Relaxed structures: P-4m2 Si3Ge(110) [diamond structure (100)] on C2/m AlNbO4(001)

3 cells of Si3Ge(110) on 4 of AlNbO4(001), with [1-1-1] along [010]; the film is strained by +4.1% and −3.2% in the plane and −0.4% along its normal. The learned potential PET-MAD placed the film on the substrate, for up to three pairs of terminations. DFT then relaxed up to 6 Å on each side of the interface, with the rest of the substrate held and the rest of the film rigid, and the same atoms of each slab alone.

The interface (Al24Ge27H12Nb24O96Si81), relaxed in r2SCAN+rVV10:
264
Lattice="7.5097 0 0 -3.7549 12.1071 0 0 0 57.6" pbc="T T F"
O 1.876 2.042 6.909
O 5.631 2.042 6.909
O -0.001 8.096 6.909
O 3.754 8.096 6.909
O 0 4.274 7.043
O 3.755 4.274 7.043
O -1.877 10.327 7.043
O 1.877 10.327 7.043
O 1.878 5.829 7.166
O 5.632 5.829 7.166
O 0 11.882 7.166
O 3.755 11.882 7.166
Al 1.878 3.841 7.29
Al 5.633 3.841 7.29
Al 0.001 9.894 7.29
Al 3.755 9.894 7.29
Nb 1.877 0.303 7.556
Nb 5.632 0.303 7.556
Nb -0.001 6.357 7.556
Nb 3.754 6.357 7.556
O 1.876 3.739 9.08
O 5.631 3.739 9.08
O -0.001 9.792 9.08
O 3.754 9.792 9.08
O 1.876 0.436 9.345
O 5.631 0.436 9.345
O -0.001 6.489 9.345
O 3.754 6.489 9.345
Nb 1.875 3.883 10.863
Nb 5.63 3.883 10.863
Nb -0.003 9.937 10.863
Nb 3.752 9.937 10.863
O -0.002 4.408 11.061
O 3.753 4.408 11.061
O -1.879 10.462 11.061
O 1.876 10.462 11.061
Al 1.877 0.291 11.196
Al 5.632 0.291 11.196
Al 0 6.345 11.196
Al 3.755 6.345 11.196
O 1.878 6.001 11.419
O 5.633 6.001 11.419
O 0.001 12.054 11.419
O 3.756 12.054 11.419
O 1.876 2.115 11.451
O 5.631 2.115 11.451
O -0.001 8.168 11.451
O 3.754 8.168 11.451
O 1.877 4.049 13.145
O 5.632 4.049 13.145
O 0 10.102 13.145
O 3.755 10.102 13.145
O 1.877 0.173 13.176
O 5.632 0.173 13.176
O 0 6.227 13.176
O 3.755 6.227 13.176
Al 1.877 5.876 13.387
Al 5.632 5.876 13.387
Al 0 11.929 13.387
Al 3.755 11.929 13.387
O 0 1.758 13.555
O 3.755 1.758 13.555
O -1.877 7.811 13.555
O 1.877 7.811 13.555
Nb 1.877 2.283 13.762
Nb 5.632 2.283 13.762
Nb 0 8.337 13.762
Nb 3.755 8.337 13.762
O 1.877 5.721 15.213
O 5.632 5.721 15.213
O 0 11.775 15.213
O 3.755 11.775 15.213
O 1.877 2.424 15.549
O 5.632 2.424 15.549
O 0 8.478 15.549
O 3.755 8.478 15.549
Nb 1.877 5.863 17
Nb 5.632 5.863 17
Nb 0 11.916 17
Nb 3.755 11.916 17
O 1.877 0.335 17.207
O 5.632 0.335 17.207
O 0 6.388 17.207
O 3.755 6.388 17.207
Al 1.877 2.27 17.375
Al 5.632 2.27 17.375
Al 0 8.323 17.375
Al 3.755 8.323 17.375
O 0 1.919 17.586
O 3.755 1.919 17.586
O 1.877 4.097 17.617
O 5.632 4.097 17.617
O -1.877 7.973 17.586
O 1.877 7.973 17.586
O 0 10.15 17.617
O 3.755 10.15 17.617
O 5.632 2.147 19.326
O 1.878 6.042 19.289
O 5.632 6.028 19.286
O -0.005 12.088 19.316
O 3.76 12.088 19.314
O 1.878 2.143 19.355
O -0.005 8.207 19.357
O 3.759 8.208 19.356
Al -0.004 1.802 19.571
Al 3.76 1.802 19.575
Al -1.879 7.842 19.635
Al 1.877 7.862 19.563
O 0.006 3.742 19.668
O 3.749 3.742 19.673
O 1.877 9.784 19.671
O -1.878 9.795 19.806
Nb 1.878 4.266 19.869
Nb 5.633 4.254 19.852
Nb 0.012 10.319 19.93
Nb 3.742 10.32 19.93
O -0.072 1.717 21.417
O 3.829 1.72 21.422
O 1.876 7.718 21.414
O -1.884 7.62 21.452
O 5.639 4.35 21.637
O 1.874 4.44 21.651
O 0.133 10.491 21.709
O 3.622 10.496 21.709
Nb 0.045 1.843 23.21
Nb 3.715 1.849 23.218
Nb 1.878 7.801 23.204
Nb -1.875 8.134 23.231
Al 1.863 4.318 23.423
Al 5.635 4.405 23.395
O 1.877 2.48 23.5
O -1.874 10.061 23.506
Al -0.05 10.476 23.529
Al 3.807 10.473 23.529
O -0.125 3.885 23.649
O 3.889 3.881 23.646
O 0.115 8.535 23.563
O 3.639 8.541 23.553
O 0.256 0.125 23.778
O 3.507 0.128 23.782
O -1.884 6.091 23.831
O 1.881 6.073 23.775
O 5.641 1.905 23.918
O 1.874 10.448 23.966
Si -1.904 6.801 25.418
Si 1.878 11.014 25.616
Si 5.64 1.364 25.667
Si 0.166 2.131 26.637
Ge 3.488 2.143 26.564
Si -0.152 10.325 26.631
Ge 4.027 10.314 26.56
Ge 0.03 6.257 26.711
Si 3.786 6.258 26.766
Si -0.015 4.156 27.927
Si 3.783 4.181 27.922
Si 0.105 0.182 27.994
Si 3.67 0.173 27.995
Si 0.053 8.326 27.961
Si 3.741 8.301 27.958
Ge 5.641 0.195 29.371
Ge 1.886 4.226 29.371
Si 5.639 4.211 29.374
Ge -1.861 8.277 29.395
Si 1.896 8.301 29.407
Si 1.888 0.194 29.491
Si 1.876 2.214 30.728
Si 5.662 2.225 30.708
Si -1.88 6.224 30.693
Si 1.904 6.275 30.696
Si -1.85 10.292 30.741
Si 1.875 10.283 30.716
Si 0.013 2.215 32.124
Ge 3.767 2.216 32.147
Ge 0.012 6.252 32.147
Si 3.768 6.251 32.124
Si 0.013 10.287 32.124
Ge 3.767 10.287 32.147
Si 0.028 0.233 33.446
Si 3.751 0.161 33.445
Si -0.004 4.197 33.445
Si 3.783 4.269 33.446
Si 3.751 8.232 33.445
Si 0.028 8.304 33.446
Si 1.89 0.197 34.848
Si 5.645 4.233 34.848
Si 1.89 8.269 34.848
Ge 5.645 0.198 34.872
Ge 1.89 4.234 34.872
Ge -1.865 8.269 34.872
Si 1.874 2.179 36.17
Si 5.661 2.251 36.171
Si -1.881 6.215 36.17
Si 1.906 6.287 36.171
Si -1.849 10.322 36.171
Si 1.874 10.25 36.17
Si 0.013 2.215 37.573
Ge 3.767 2.216 37.596
Ge 0.012 6.252 37.596
Si 3.768 6.251 37.573
Si 0.013 10.287 37.573
Ge 3.767 10.287 37.596
Si 0.028 0.233 38.895
Si 3.751 0.161 38.894
Si -0.004 4.197 38.894
Si 3.783 4.269 38.895
Si 3.751 8.232 38.894
Si 0.028 8.304 38.895
Si 1.89 0.197 40.297
Ge 5.645 0.198 40.32
Ge 1.89 4.234 40.32
Si 5.645 4.233 40.297
Ge -1.865 8.269 40.32
Si 1.89 8.269 40.297
Si 1.874 2.179 41.618
Si 5.661 2.251 41.619
Si -1.881 6.215 41.618
Si 1.906 6.287 41.619
Si -1.849 10.322 41.619
Si 1.874 10.25 41.618
Si 0.013 2.215 43.021
Ge 3.767 2.216 43.044
Ge 0.012 6.252 43.044
Si 3.768 6.251 43.021
Si 0.013 10.287 43.021
Ge 3.767 10.287 43.044
Si 3.755 0.166 44.334
Si 0 4.202 44.334
Si 3.755 8.238 44.334
Si 0.028 0.227 44.352
Si 3.783 4.262 44.352
Si 0.028 8.298 44.352
Si 1.904 0.19 45.743
Si 5.659 4.226 45.743
Si 1.904 8.262 45.743
Ge 5.635 0.193 45.772
Ge 1.88 4.229 45.772
Ge -1.875 8.264 45.772
Si 1.887 2.172 47.067
Si 5.651 2.244 47.07
Si -1.868 6.208 47.067
Si 1.896 6.279 47.07
Si 1.887 10.243 47.067
Si -1.859 10.315 47.07
Si 0.014 2.122 48.434
Si 3.769 6.158 48.434
Si 0.014 10.194 48.434
Ge 3.766 2.321 48.482
Ge 0.011 6.356 48.482
Ge 3.766 10.392 48.482
H 0.052 3.3 49.346
H 3.807 7.336 49.346
H 0.052 11.372 49.346
H 3.797 1.145 49.458
H 0.042 5.18 49.458
H 3.797 9.216 49.458
Si -0.022 0.239 49.8
Si 3.733 4.274 49.8
Si -0.022 8.31 49.8
H 1.174 0.232 50.686
H 6.272 0.233 50.659
H 2.517 4.269 50.659
H 4.929 4.268 50.686
H -1.238 8.305 50.659
H 1.174 8.303 50.686

The strained slab of P-4m2 Si3Ge(110) [diamond structure (100)] alone (Ge27H12Si81), relaxed in r2SCAN+rVV10:
120
Lattice="7.5097 0 0 -3.7549 12.1071 0 0 0 40.32" pbc="T T F"
Si 1.751 3.239 7.464
Si 1.785 7.159 8.173
Si 1.903 9.486 8.312
Ge -0.384 6.292 8.84
Ge 4.208 10.226 8.788
Ge 3.269 2.219 8.94
Si -0.231 10.219 8.947
Si 0.495 2.212 9.071
Si 3.781 6.346 9.056
Si 0.128 0.141 10.205
Si 3.646 0.154 10.222
Si -0.012 4.253 10.207
Si 3.772 4.251 10.221
Si 0.028 8.277 10.323
Si 3.774 8.324 10.355
Ge 5.649 0.22 11.565
Si 1.881 0.181 11.744
Si 5.642 4.214 11.654
Ge 1.869 4.306 11.681
Si 1.888 8.3 11.744
Ge -1.851 8.271 11.796
Si 1.871 2.229 12.997
Si 5.654 2.225 12.979
Si -1.887 6.201 13.015
Si 1.901 6.308 13.035
Si 1.867 10.319 12.993
Si -1.85 10.312 13.058
Si 0.008 2.227 14.421
Ge 3.762 2.227 14.445
Ge 0.007 6.263 14.445
Si 3.762 6.262 14.421
Si 0.008 10.298 14.421
Ge 3.762 10.299 14.445
Si 0.023 0.245 15.744
Si 3.746 0.173 15.743
Si -0.009 4.208 15.743
Si 3.778 4.28 15.744
Si 3.746 8.244 15.743
Si 0.023 8.316 15.744
Si 1.885 0.209 17.146
Si 5.64 4.245 17.146
Si 1.885 8.28 17.146
Ge 5.639 0.21 17.169
Ge 1.884 4.245 17.169
Ge -1.871 8.281 17.169
Si 1.868 2.191 18.467
Si 5.655 2.263 18.468
Si -1.887 6.226 18.467
Si 1.9 6.298 18.468
Si -1.855 10.334 18.468
Si 1.868 10.262 18.467
Si 0.008 2.227 19.87
Ge 3.762 2.227 19.893
Ge 0.007 6.263 19.893
Si 3.762 6.262 19.87
Si 0.008 10.298 19.87
Ge 3.762 10.299 19.893
Si 0.023 0.245 21.192
Si 3.746 0.173 21.191
Si -0.009 4.208 21.191
Si 3.778 4.28 21.192
Si 3.746 8.244 21.191
Si 0.023 8.316 21.192
Si 1.885 0.209 22.594
Ge 5.639 0.21 22.617
Ge 1.884 4.245 22.617
Si 5.64 4.245 22.594
Ge -1.871 8.281 22.617
Si 1.885 8.28 22.594
Si 1.868 2.191 23.915
Si 5.655 2.263 23.916
Si -1.887 6.226 23.915
Si 1.9 6.298 23.916
Si -1.855 10.334 23.916
Si 1.868 10.262 23.915
Si 0.008 2.227 25.319
Ge 3.762 2.227 25.342
Ge 0.007 6.263 25.342
Si 3.762 6.262 25.319
Si 0.008 10.298 25.319
Ge 3.762 10.299 25.342
Si 0.023 0.238 26.649
Si 3.75 0.178 26.631
Si -0.005 4.213 26.631
Si 3.778 4.274 26.649
Si 3.749 8.249 26.631
Si 0.023 8.309 26.649
Si 1.898 0.202 28.04
Si 5.653 4.237 28.04
Si 1.898 8.273 28.04
Ge 5.629 0.204 28.069
Ge 1.874 4.24 28.069
Ge -1.881 8.276 28.069
Si 1.882 2.184 29.364
Si 5.645 2.255 29.367
Si -1.873 6.219 29.364
Si 1.89 6.291 29.367
Si -1.865 10.327 29.367
Si 1.882 10.255 29.364
Si 0.009 2.134 30.732
Si 3.764 6.17 30.732
Si 0.009 10.205 30.732
Ge 3.761 2.332 30.779
Ge 0.006 6.368 30.779
Ge 3.761 10.404 30.779
H 0.047 3.312 31.643
H 3.801 7.348 31.643
H 0.047 11.383 31.643
H 3.791 1.156 31.756
H 0.037 5.192 31.756
H 3.791 9.228 31.756
Si -0.027 0.25 32.097
Si 3.728 4.286 32.097
Si -0.027 8.322 32.097
H 1.169 0.243 32.984
H 6.266 0.245 32.956
H 2.511 4.28 32.956
H 4.923 4.279 32.984
H -1.244 8.316 32.956
H 1.168 8.315 32.984
